Relaxed structures: P63/mmc Hf3Al3C5(0001) on Pm-3n V3Si(111)

4 cells of Hf3Al3C5(0001) on 1 of V3Si(111), with [1-210] along [10-1]; the film is strained by −0.2% and −0.2% in the plane and +0.2% along its normal. The learned potential PET-MAD placed the film on the substrate, for up to three pairs of terminations. DFT then relaxed up to 6 Å on each side of the interface, with the rest of the substrate held and the rest of the film rigid, and the same atoms of each slab alone.

The interface (12 Al, 20 C, 12 Hf, 9 Si and 27 V atoms), relaxed in r2SCAN+rVV10:
80
Lattice="6.6093 0 0 -3.3046 5.7238 0 0 0 38.4" pbc="T T F"
Si 3.299 5.721 6.828
V 4.011 0.425 7.402
V 1.659 2.029 7.4
V 4.231 3.269 7.399
Si -0.003 3.816 8.153
V 1.681 0.085 8.637
V 5.691 1.418 8.636
V 2.534 4.222 8.639
Si 3.301 1.909 9.364
V 0.835 2.348 10.018
V -1.693 3.824 10.021
V 0.85 5.278 10.019
Si 6.607 0 10.662
V 2.471 0.471 11.355
V 4.965 1.905 11.354
V 2.477 3.35 11.355
Si 0 3.816 12.008
V 4.957 0 12.682
V 0.826 1.431 12.682
V -2.478 4.293 12.682
Si 3.306 1.908 13.364
V -0.827 2.353 14.047
V 1.682 3.829 14.044
V -0.852 5.265 14.047
Si 0 0 14.706
V 4.163 0.451 15.329
V 1.616 1.892 15.33
V 4.137 3.379 15.331
Si 0.001 3.816 16.001
V -0.773 1.428 16.809
V 2.457 4.337 16.809
V -1.68 5.681 16.812
Si 3.306 1.907 17.113
V 1.129 2.69 18.003
V -1.54 3.401 18.002
V 0.41 5.357 18.003
Al 1.627 0.675 19.529
Al 5.213 1.071 19.528
Al 3.078 3.975 19.53
Al 0.001 3.816 19.936
C 3.469 0.051 20.278
C 1.614 2.695 20.279
C 4.833 2.979 20.281
C 3.305 5.722 20.578
Hf 3.309 1.904 21.817
Hf 0.058 1.858 21.959
Hf -1.718 4.745 21.96
Hf 1.672 4.838 21.959
C 1.669 0.954 23.161
C 4.952 0.963 23.161
C 0.002 3.813 23.159
C 3.302 3.803 23.161
Hf 3.298 0.006 24.532
Hf 4.958 2.85 24.531
Hf 1.665 2.864 24.533
Hf -3.304 5.722 24.567
C 0.005 1.906 25.869
C 3.31 1.906 25.869
C -1.647 4.768 25.869
C 1.657 4.768 25.869
Hf 1.658 0.951 27.167
Hf 4.963 0.951 27.167
Hf 0.005 3.813 27.167
Hf 3.31 3.813 27.167
C -1.648 2.86 28.551
C 1.657 2.86 28.551
C -3.3 5.722 28.551
C 0.005 5.722 28.551
Al 0.005 1.907 29.462
Al 3.31 1.907 29.462
Al -1.647 4.769 29.462
Al 1.657 4.769 29.462
C 0.006 1.902 31.422
C 3.311 1.902 31.422
C -1.646 4.764 31.422
C 1.658 4.764 31.422
Al -1.646 2.856 31.646
Al 1.658 2.856 31.646
Al -3.299 5.718 31.646
Al 0.006 5.718 31.646

The strained slab of P63/mmc Hf3Al3C5(0001) alone (12 Al, 20 C and 12 Hf atoms), relaxed in r2SCAN+rVV10:
44
Lattice="6.6093 0 0 -3.3046 5.7238 0 0 0 25.6" pbc="T T F"
Al 1.657 0.953 6.811
Al 4.962 0.953 6.81
Al 0.005 3.815 6.811
Al 3.309 3.815 6.811
C -1.647 2.861 7.454
C 1.657 2.861 7.453
C -3.3 5.723 7.454
C 0.005 5.723 7.454
Hf 0.002 1.908 9.056
Hf 3.307 1.908 9.056
Hf -1.651 4.77 9.056
Hf 1.654 4.77 9.056
C 1.654 0.955 10.267
C 4.959 0.954 10.267
C 0.002 3.816 10.267
C 3.306 3.816 10.267
Hf 0.002 0 11.644
Hf 3.306 0 11.644
Hf -1.651 2.862 11.644
Hf 1.654 2.862 11.644
C 0 1.909 12.974
C 3.305 1.909 12.974
C -1.652 4.771 12.974
C 1.653 4.771 12.974
Hf 1.653 0.954 14.271
Hf 4.958 0.954 14.271
Hf 0.001 3.816 14.271
Hf 3.305 3.816 14.271
C 0 0.002 15.655
C 3.305 0.002 15.655
C -1.652 2.864 15.655
C 1.652 2.864 15.655
Al 0 1.911 16.566
Al 3.305 1.911 16.566
Al -1.652 4.773 16.566
Al 1.652 4.773 16.566
C 0.001 1.905 18.526
C 3.306 1.905 18.526
C -1.651 4.767 18.526
C 1.654 4.767 18.526
Al -1.651 2.86 18.75
Al 1.653 2.86 18.75
Al -3.304 5.721 18.75
Al 0.001 5.721 18.75

The interface (12 Al, 20 C, 12 Hf, 9 Si and 27 V atoms), relaxed in r2SCAN+rVV10:
80
Lattice="6.6093 0 0 -3.3046 5.7238 0 0 0 38.4" pbc="T T F"
V 3.938 0.502 7.08
V 1.762 2.041 7.082
V 4.19 3.163 7.082
Si -0.005 3.814 7.686
V 1.673 0.099 8.244
V 5.681 1.404 8.245
V 2.55 4.22 8.244
Si 3.301 1.906 9.072
V 0.807 2.342 9.6
V -1.685 3.852 9.6
V 0.87 5.253 9.597
Si 6.606 0 10.284
V 2.467 0.461 10.985
V 4.975 1.906 10.983
V 2.47 3.357 10.983
Si -0.002 3.815 11.61
V 4.957 0 12.29
V 0.826 1.431 12.29
V -2.478 4.293 12.29
Si 3.305 1.908 12.979
V -0.832 2.353 13.65
V 1.682 3.828 13.647
V -0.856 5.267 13.648
Si 6.606 0.002 14.339
V 4.149 0.432 14.962
V 1.599 1.917 14.96
V 4.159 3.382 14.961
Si -0.003 3.817 15.609
V -0.815 1.52 16.36
V 2.394 4.263 16.358
V -1.585 5.672 16.358
Si 3.303 1.91 16.757
V 1.064 2.575 17.607
V -1.614 3.518 17.61
V 0.54 5.364 17.608
Si 6.608 0.001 18.03
Al 1.848 0.815 19.364
Al 4.979 1.2 19.362
Al 3.08 3.717 19.364
Al -0.002 3.819 19.556
C 3.479 0.022 20.107
C 6.605 0.002 20.094
C 1.576 2.702 20.107
C 4.85 3.01 20.107
Hf 0.038 1.892 21.697
Hf 3.304 1.907 21.7
Hf -1.688 4.747 21.697
Hf 1.65 4.814 21.696
C 1.652 0.954 22.908
C 4.958 0.955 22.908
C -0.001 3.817 22.897
C 3.304 3.818 22.908
Hf 3.297 0.001 24.294
Hf 6.608 0.001 24.3
Hf -1.649 2.858 24.294
Hf 1.654 2.871 24.294
C 0.003 1.908 25.619
C 3.308 1.908 25.619
C -1.649 4.769 25.619
C 1.655 4.769 25.619
Hf 1.656 0.953 26.917
Hf 4.96 0.953 26.917
Hf 0.003 3.815 26.917
Hf 3.308 3.815 26.917
C 0.003 0 28.3
C 3.307 0 28.3
C -1.65 2.862 28.3
C 1.655 2.862 28.3
Al 0.003 1.91 29.212
Al 3.307 1.91 29.212
Al -1.65 4.771 29.212
Al 1.655 4.771 29.212
C 0.004 1.904 31.171
C 3.309 1.904 31.171
C -1.648 4.766 31.171
C 1.656 4.766 31.171
Al -1.649 2.858 31.396
Al 1.656 2.858 31.396
Al -3.301 5.72 31.396
Al 0.004 5.72 31.396

The interface (12 Al, 20 C, 12 Hf, 9 Si and 27 V atoms), relaxed in r2SCAN+rVV10:
80
Lattice="6.6093 0 0 -3.3046 5.7238 0 0 0 38.4" pbc="T T F"
Si 3.299 5.721 6.779
V 4.011 0.425 7.353
V 1.659 2.029 7.352
V 4.231 3.269 7.35
Si -0.003 3.816 8.104
V 1.681 0.085 8.589
V 5.691 1.418 8.588
V 2.534 4.222 8.59
Si 3.301 1.909 9.316
V 0.835 2.348 9.97
V -1.693 3.824 9.973
V 0.85 5.278 9.971
Si 6.607 0 10.614
V 2.471 0.471 11.306
V 4.965 1.905 11.305
V 2.477 3.35 11.306
Si 0 3.816 11.959
V 4.957 0 12.634
V 0.826 1.431 12.634
V -2.478 4.293 12.634
Si 3.306 1.909 13.298
V -0.838 2.362 14.004
V 1.679 3.815 14.001
V -0.84 5.269 14.007
Si 3.304 5.723 14.645
V 4.156 0.473 15.287
V 1.639 1.887 15.291
V 4.123 3.362 15.292
Si 0.003 3.814 15.967
V 1.628 0.011 16.697
V 5.79 1.401 16.7
V 2.505 4.311 16.704
Si 3.308 1.906 17.134
V 1.091 2.742 18.047
V -1.467 3.406 18.05
V 0.386 5.29 18.049
Al 1.675 0.71 19.543
Al 5.16 1.084 19.541
Al 3.092 3.909 19.547
C 3.476 0.015 19.967
C 1.589 2.699 19.968
C 4.86 2.989 19.968
C 3.309 5.716 20.105
Al 0.004 3.81 20.288
Al 3.346 0.101 21.982
Al 1.732 2.768 21.983
Al 4.85 2.831 21.983
Al -3.3 5.716 22.007
C 0.003 3.81 22.602
C 1.672 0.935 22.849
C 4.963 0.966 22.849
C 3.291 3.8 22.849
Hf 0.006 1.887 24.26
Hf 3.314 1.898 24.304
Hf -1.651 4.768 24.26
Hf 1.672 4.762 24.26
C -1.645 2.853 25.522
C 1.659 2.853 25.522
C -3.297 5.715 25.522
C 0.007 5.715 25.522
Hf 1.659 0.945 26.881
Hf 4.964 0.945 26.881
Hf 0.007 3.807 26.881
Hf 3.312 3.807 26.881
C 0.008 1.898 28.247
C 3.313 1.898 28.247
C -1.644 4.76 28.247
C 1.66 4.76 28.247
Hf -1.645 2.851 29.45
Hf 1.659 2.851 29.45
Hf -3.297 5.713 29.45
Hf 0.007 5.713 29.45
C 1.662 0.948 31.104
C 4.967 0.948 31.104
C 0.01 3.81 31.104
C 3.315 3.81 31.104
Al 0.009 1.902 31.667
Al 3.314 1.902 31.667
Al -1.643 4.764 31.667
Al 1.661 4.764 31.667

The strained slab of P63/mmc Hf3Al3C5(0001) alone (12 Al, 20 C and 12 Hf atoms), relaxed in r2SCAN+rVV10:
44
Lattice="6.6093 0 0 -3.3046 5.7238 0 0 0 25.6" pbc="T T F"
Al 1.659 0.944 6.846
Al 4.964 0.944 6.846
Al 0.007 3.806 6.846
Al 3.311 3.806 6.846
C 1.656 2.854 7.064
C 4.961 2.854 7.064
C 0.004 5.716 7.064
C 3.308 5.716 7.064
Al -1.647 2.853 9.026
Al 1.657 2.853 9.026
Al -3.3 5.715 9.026
Al 0.005 5.715 9.026
C 1.657 0.945 9.929
C 4.962 0.945 9.929
C 0.005 3.807 9.929
C 3.309 3.807 9.929
Hf 0.007 1.897 11.321
Hf 3.312 1.897 11.321
Hf -1.646 4.759 11.321
Hf 1.659 4.759 11.321
C -1.646 2.851 12.616
C 1.659 2.851 12.616
C -3.298 5.713 12.616
C 0.007 5.713 12.616
Hf 1.659 0.943 13.975
Hf 4.963 0.943 13.975
Hf 0.006 3.805 13.975
Hf 3.311 3.805 13.975
C 0.007 1.896 15.34
C 3.312 1.896 15.34
C -1.645 4.758 15.34
C 1.66 4.758 15.34
Hf 1.659 2.849 16.544
Hf 4.963 2.849 16.544
Hf 0.007 5.711 16.544
Hf 3.311 5.711 16.544
C 1.662 0.946 18.198
C 4.966 0.946 18.198
C 0.009 3.807 18.198
C 3.314 3.807 18.198
Al 0.008 1.9 18.761
Al 3.313 1.9 18.761
Al -1.644 4.762 18.761
Al 1.661 4.762 18.761
